Relaxed structures from a DFT study of atomic O adsorbed on Ru(0001) precovered with 3.9 CO per nm²

They can include metastable forms and reference structures, such as a clean host or a free molecule. Learned potentials proposed many of the starting structures, and made any amorphous part.

A slab (C4O5Ru64), relaxed in rev-vdW-DF2 with the first 32 atoms held:
73
Lattice="10.8425 0 0 -5.4212 9.3898 0 0 0 22.5" pbc="T T F"
Ru 0 1.565 6
Ru 2.711 1.565 6
Ru 5.421 1.565 6
Ru 8.132 1.565 6
Ru -1.355 3.912 6
Ru 1.355 3.912 6
Ru 4.066 3.912 6
Ru 6.777 3.912 6
Ru -2.711 6.26 6
Ru 0 6.26 6
Ru 2.711 6.26 6
Ru 5.421 6.26 6
Ru -4.066 8.607 6
Ru -1.355 8.607 6
Ru 1.355 8.607 6
Ru 4.066 8.607 6
Ru 1.355 0.783 8.138
Ru 4.066 0.783 8.138
Ru 6.777 0.783 8.138
Ru 9.487 0.783 8.138
Ru 0 3.13 8.138
Ru 2.711 3.13 8.138
Ru 5.421 3.13 8.138
Ru 8.132 3.13 8.138
Ru -1.355 5.477 8.138
Ru 1.355 5.477 8.138
Ru 4.066 5.477 8.138
Ru 6.777 5.477 8.138
Ru -2.711 7.825 8.138
Ru 0 7.825 8.138
Ru 2.711 7.825 8.138
Ru 5.421 7.825 8.138
Ru 0.007 6.256 10.242
Ru 0.005 1.546 10.258
Ru 2.712 1.556 10.279
Ru 5.422 1.565 10.265
Ru 8.151 1.569 10.251
Ru -1.358 3.916 10.278
Ru 1.375 3.925 10.262
Ru 4.071 3.905 10.264
Ru 6.776 3.905 10.277
Ru -2.703 6.247 10.279
Ru 2.702 6.255 10.277
Ru 5.441 6.265 10.251
Ru -4.075 8.613 10.258
Ru -1.326 8.61 10.26
Ru 1.351 8.595 10.275
Ru 4.074 8.603 10.275
Ru 1.36 0.785 12.316
Ru 4.085 0.779 12.326
Ru 9.505 0.756 12.318
Ru 2.716 3.14 12.324
Ru 5.42 3.127 12.318
Ru 8.129 3.17 12.329
Ru 6.812 5.447 12.329
Ru 5.412 7.849 12.32
Ru 2.767 7.857 12.311
Ru 0.004 3.082 12.436
Ru -1.424 5.436 12.38
Ru 1.413 5.43 12.385
Ru -2.743 7.85 12.431
Ru -0.012 7.899 12.383
Ru 6.782 0.779 12.453
Ru 4.063 5.486 12.451
O 0.012 6.265 13.512
C 6.827 0.879 14.343
C -0.054 3.001 14.327
C 4.14 5.507 14.342
C -2.866 7.859 14.321
O 6.848 0.935 15.499
O -0.096 2.963 15.482
O 4.175 5.52 15.499
O -2.936 7.856 15.476

A slab (C4O5Ru64), relaxed in rev-vdW-DF2 with the first 32 atoms held:
73
Lattice="10.8425 0 0 -5.4212 9.3898 0 0 0 22.5" pbc="T T F"
Ru 0 1.565 6
Ru 2.711 1.565 6
Ru 5.421 1.565 6
Ru 8.132 1.565 6
Ru -1.355 3.912 6
Ru 1.355 3.912 6
Ru 4.066 3.912 6
Ru 6.777 3.912 6
Ru -2.711 6.26 6
Ru 0 6.26 6
Ru 2.711 6.26 6
Ru 5.421 6.26 6
Ru -4.066 8.607 6
Ru -1.355 8.607 6
Ru 1.355 8.607 6
Ru 4.066 8.607 6
Ru 1.355 0.783 8.138
Ru 4.066 0.783 8.138
Ru 6.777 0.783 8.138
Ru 9.487 0.783 8.138
Ru 0 3.13 8.138
Ru 2.711 3.13 8.138
Ru 5.421 3.13 8.138
Ru 8.132 3.13 8.138
Ru -1.355 5.477 8.138
Ru 1.355 5.477 8.138
Ru 4.066 5.477 8.138
Ru 6.777 5.477 8.138
Ru -2.711 7.825 8.138
Ru 0 7.825 8.138
Ru 2.711 7.825 8.138
Ru 5.421 7.825 8.138
Ru 2.732 1.57 10.248
Ru 6.782 3.918 10.244
Ru 0.007 6.262 10.236
Ru 4.095 8.623 10.247
Ru 8.137 1.549 10.254
Ru -0.003 1.56 10.253
Ru 5.435 1.557 10.264
Ru -1.347 3.925 10.273
Ru 1.361 3.91 10.296
Ru 4.066 3.916 10.274
Ru -2.698 6.24 10.29
Ru 2.713 6.251 10.278
Ru 5.427 6.253 10.281
Ru -4.067 8.605 10.256
Ru -1.348 8.606 10.288
Ru 1.35 8.607 10.28
Ru 4.097 0.742 12.328
Ru 6.755 0.764 12.329
Ru 9.496 0.785 12.314
Ru 0.017 3.086 12.309
Ru 2.683 3.167 12.332
Ru 4.042 5.477 12.329
Ru 6.811 5.5 12.336
Ru -2.749 7.834 12.314
Ru 5.44 7.8 12.319
Ru 5.401 3.134 12.431
Ru 8.16 3.137 12.444
Ru 1.431 5.434 12.389
Ru -1.423 5.459 12.387
Ru -0.001 7.918 12.39
Ru 2.763 7.859 12.439
Ru 1.366 0.789 12.455
O 0.002 6.261 13.508
C 1.344 0.78 14.345
C 5.117 3.143 14.304
C 8.324 3.054 14.328
C 2.793 7.901 14.333
O 4.953 3.145 15.45
O 1.328 0.772 15.502
O 8.422 3.009 15.48
O 2.795 7.92 15.49

A slab (C4O5Ru64), relaxed in rev-vdW-DF2 with the first 32 atoms held:
73
Lattice="10.8425 0 0 -5.4212 9.3898 0 0 0 22.5" pbc="T T F"
Ru 0 1.565 6
Ru 2.711 1.565 6
Ru 5.421 1.565 6
Ru 8.132 1.565 6
Ru -1.355 3.912 6
Ru 1.355 3.912 6
Ru 4.066 3.912 6
Ru 6.777 3.912 6
Ru -2.711 6.26 6
Ru 0 6.26 6
Ru 2.711 6.26 6
Ru 5.421 6.26 6
Ru -4.066 8.607 6
Ru -1.355 8.607 6
Ru 1.355 8.607 6
Ru 4.066 8.607 6
Ru 1.355 0.783 8.138
Ru 4.066 0.783 8.138
Ru 6.777 0.783 8.138
Ru 9.487 0.783 8.138
Ru 0 3.13 8.138
Ru 2.711 3.13 8.138
Ru 5.421 3.13 8.138
Ru 8.132 3.13 8.138
Ru -1.355 5.477 8.138
Ru 1.355 5.477 8.138
Ru 4.066 5.477 8.138
Ru 6.777 5.477 8.138
Ru -2.711 7.825 8.138
Ru 0 7.825 8.138
Ru 2.711 7.825 8.138
Ru 5.421 7.825 8.138
Ru 4.073 8.603 10.217
Ru -0.008 1.563 10.277
Ru 2.734 1.57 10.262
Ru 5.41 1.572 10.257
Ru 8.152 1.563 10.28
Ru -1.35 3.901 10.264
Ru 1.364 3.908 10.26
Ru 4.073 3.89 10.262
Ru 6.784 3.906 10.261
Ru -2.712 6.261 10.264
Ru 0.013 6.261 10.264
Ru 2.708 6.268 10.277
Ru 5.434 6.268 10.281
Ru -4.066 8.593 10.281
Ru -1.346 8.605 10.261
Ru 1.368 8.591 10.28
Ru 4.069 0.778 12.321
Ru -0.014 3.113 12.328
Ru 2.715 3.127 12.322
Ru 5.427 3.129 12.321
Ru 8.155 3.109 12.331
Ru 1.364 5.498 12.328
Ru 6.771 5.499 12.329
Ru -2.732 7.819 12.329
Ru 0.03 7.816 12.331
Ru 1.4 0.807 12.431
Ru 6.739 0.804 12.429
Ru 9.489 0.867 12.387
Ru 4.067 5.426 12.431
Ru -1.352 5.476 12.43
Ru 2.639 7.781 12.387
Ru 5.497 7.781 12.389
O 4.071 8.605 13.51
C 1.452 0.841 14.326
C 6.679 0.839 14.325
C 4.062 5.364 14.326
C -1.367 5.484 14.325
O 1.475 0.855 15.482
O 6.654 0.854 15.481
O 4.061 5.337 15.482
O -1.375 5.489 15.482

A slab (C4O5Ru64), relaxed in rev-vdW-DF2 with the first 32 atoms held:
73
Lattice="10.8425 0 0 -5.4212 9.3898 0 0 0 22.5" pbc="T T F"
Ru 0 1.565 6
Ru 2.711 1.565 6
Ru 5.421 1.565 6
Ru 8.132 1.565 6
Ru -1.355 3.912 6
Ru 1.355 3.912 6
Ru 4.066 3.912 6
Ru 6.777 3.912 6
Ru -2.711 6.26 6
Ru 0 6.26 6
Ru 2.711 6.26 6
Ru 5.421 6.26 6
Ru -4.066 8.607 6
Ru -1.355 8.607 6
Ru 1.355 8.607 6
Ru 4.066 8.607 6
Ru 1.355 0.783 8.138
Ru 4.066 0.783 8.138
Ru 6.777 0.783 8.138
Ru 9.487 0.783 8.138
Ru 0 3.13 8.138
Ru 2.711 3.13 8.138
Ru 5.421 3.13 8.138
Ru 8.132 3.13 8.138
Ru -1.355 5.477 8.138
Ru 1.355 5.477 8.138
Ru 4.066 5.477 8.138
Ru 6.777 5.477 8.138
Ru -2.711 7.825 8.138
Ru 0 7.825 8.138
Ru 2.711 7.825 8.138
Ru 5.421 7.825 8.138
Ru 0.001 1.549 10.249
Ru 0.003 6.25 10.243
Ru 2.709 1.56 10.268
Ru 5.433 1.568 10.275
Ru 8.148 1.56 10.254
Ru -1.352 3.924 10.266
Ru 1.374 3.925 10.264
Ru 4.071 3.905 10.264
Ru 6.773 3.919 10.259
Ru -2.701 6.24 10.273
Ru 2.699 6.257 10.27
Ru 5.446 6.266 10.258
Ru -4.073 8.622 10.258
Ru -1.332 8.608 10.268
Ru 1.355 8.605 10.299
Ru 4.081 8.6 10.283
Ru 1.357 0.789 12.314
Ru 4.101 0.786 12.331
Ru 6.768 0.755 12.332
Ru 9.49 0.755 12.322
Ru 2.723 3.141 12.322
Ru 5.401 3.114 12.315
Ru 6.808 5.477 12.324
Ru 2.76 7.867 12.319
Ru 5.422 7.85 12.322
Ru 0.024 3.088 12.424
Ru 8.109 3.148 12.442
Ru 1.416 5.437 12.385
Ru -1.411 5.463 12.383
Ru 4.064 5.486 12.447
Ru -2.743 7.849 12.43
Ru 0.006 7.925 12.39
O 0.026 6.284 13.515
C 0.168 3.019 14.312
C 7.816 3.156 14.314
C 4.186 5.481 14.336
C -2.839 7.866 14.323
O 0.244 2.989 15.466
O 7.649 3.174 15.459
O 4.254 5.474 15.491
O -2.888 7.867 15.478
